Relaxed crystal structures

MnWO4 (I41/a), relaxed in r2SCAN+U:
{"group": "I4_1/a", "origin": 2, "cell": {"a": 5.055, "c": 10.85}, "sites": [["Mn", "4b", 0, 0.25, 0.625], ["W", "4a", 0, 0.25, 0.125], ["O", "16f", 0.1692, 0.0018, 0.2138]]}

MnWO4 (F-43m), relaxed in r2SCAN+U:
{"group": "F-43m", "cell": {"a": 8.746}, "sites": [["Mn", "4a", 0, 0, 0], ["W", "4c", 0.25, 0.25, 0.25], ["O", "16e", 0.1328, 0.1328, 0.1328]]}

MnTeO4 (I-4), relaxed in r2SCAN+U:
{"group": "I-4", "cell": {"a": 5.888, "c": 7.978}, "sites": [["Te", "2a", 0, 0, 0], ["Mn", "2c", 0, 0.5, 0.25], ["O", "8g", 0.1221, 0.2253, 0.1272]]}

MnWO4 (C2), relaxed in r2SCAN+U:
{"group": "C2", "cell": {"a": 13.134, "b": 3.832, "c": 6.811, "beta": 107.55}, "sites": [["W", "4c", 0.1012, 0.04, 0.7146], ["Mn", "4c", 0.1909, 0.0137, 0.301], ["O", "4c", 0.1355, 0.0143, 0.9836], ["O", "4c", 0.2356, 0.012, 0.6526], ["O", "4c", 0.0471, 0.0134, 0.3682], ["O", "4c", 0.392, 0.0182, 0.31]]}

MnWO4 (P2/c), relaxed in HSE06:
{"group": "P2/c", "cell": {"a": 4.825, "b": 5.789, "c": 4.981, "beta": 91.14}, "sites": [["Mn", "2f", 0.5, 0.6846, 0.25], ["W", "2e", 0, 0.1794, 0.25], ["O", "4g", 0.209, 0.1029, 0.9429], ["O", "4g", 0.2504, 0.371, 0.3944]]}

MnWO4 (F-43m), relaxed in HSE06:
{"group": "F-43m", "cell": {"a": 8.725}, "sites": [["Mn", "4a", 0, 0, 0], ["W", "4c", 0.25, 0.25, 0.25], ["O", "16e", 0.1331, 0.1331, 0.1331]]}
